Relaxed point defects in Sc3In2Se6 (C2/m)

Each is one defect in a periodic cell, named by the atoms that it adds and removes. Nearby atoms may have rearranged, and its site needn't be the most stable one. Unless it was free, the lattice is the bulk crystal's, which may come from another functional.

One In vacancy (In9Sc15Se30), relaxed in r2SCAN+rVV10:
54
Lattice="0 -11.6355 0 7.8381 17.4533 7.0791 -16.8045 -17.4533 0.012" pbc="T T T"
Sc -13.444 -23.279 0.01
Sc -13.444 -19.397 0.01
Sc -13.444 -15.484 0.01
Sc -3.341 -13.569 0.005
Sc -3.349 -5.838 0.03
Sc -0.006 -3.873 0.044
Sc -3.357 -9.682 0.052
Sc 0.008 -7.79 0.068
Sc -0.006 0.014 0.082
Se -12.325 -21.316 1.527
Se -12.27 -17.456 1.49
Se -8.981 -15.497 1.475
Se -5.613 -13.607 1.53
Se -2.251 -11.657 1.533
Se -8.961 -11.641 1.47
Se -8.998 -7.784 1.5
Se -5.571 -5.816 1.549
Se -12.333 -13.579 1.564
Se -5.618 -9.665 1.575
Se -2.272 -7.749 1.567
Se 1.176 -5.833 1.585
Se -2.264 -3.84 1.578
Se 1.12 -1.975 1.596
Se 1.151 1.962 1.579
In -11.183 -15.512 3.542
In -7.858 -13.561 3.543
In -4.331 -7.874 3.532
In -4.501 -3.887 3.513
In -1.122 -1.736 3.543
In -7.866 -9.694 3.556
In -11.191 -7.743 3.556
In 2.256 -3.887 3.573
In 2.086 3.761 3.555
Se -6.716 -7.761 5.534
Se -3.421 -5.833 5.502
Se 0.019 -3.84 5.508
Se -3.365 -1.975 5.49
Se -3.396 1.962 5.507
Se 3.373 1.971 5.511
Se 0.028 3.886 5.519
Se 3.326 5.819 5.537
Se -10.051 -13.602 5.598
Se -10.069 -9.679 5.623
Se -10.089 -5.823 5.628
Se -6.724 -3.862 5.571
Se -6.78 -0.002 5.608
Se 0.006 -0.021 5.553
Se 3.368 9.664 5.557
Sc -2.239 -3.873 7.042
Sc -2.239 0.014 7.004
Sc 1.112 1.954 7.034
Sc -2.253 3.845 7.018
Sc 1.105 5.798 7.056
Sc 1.097 9.702 7.081
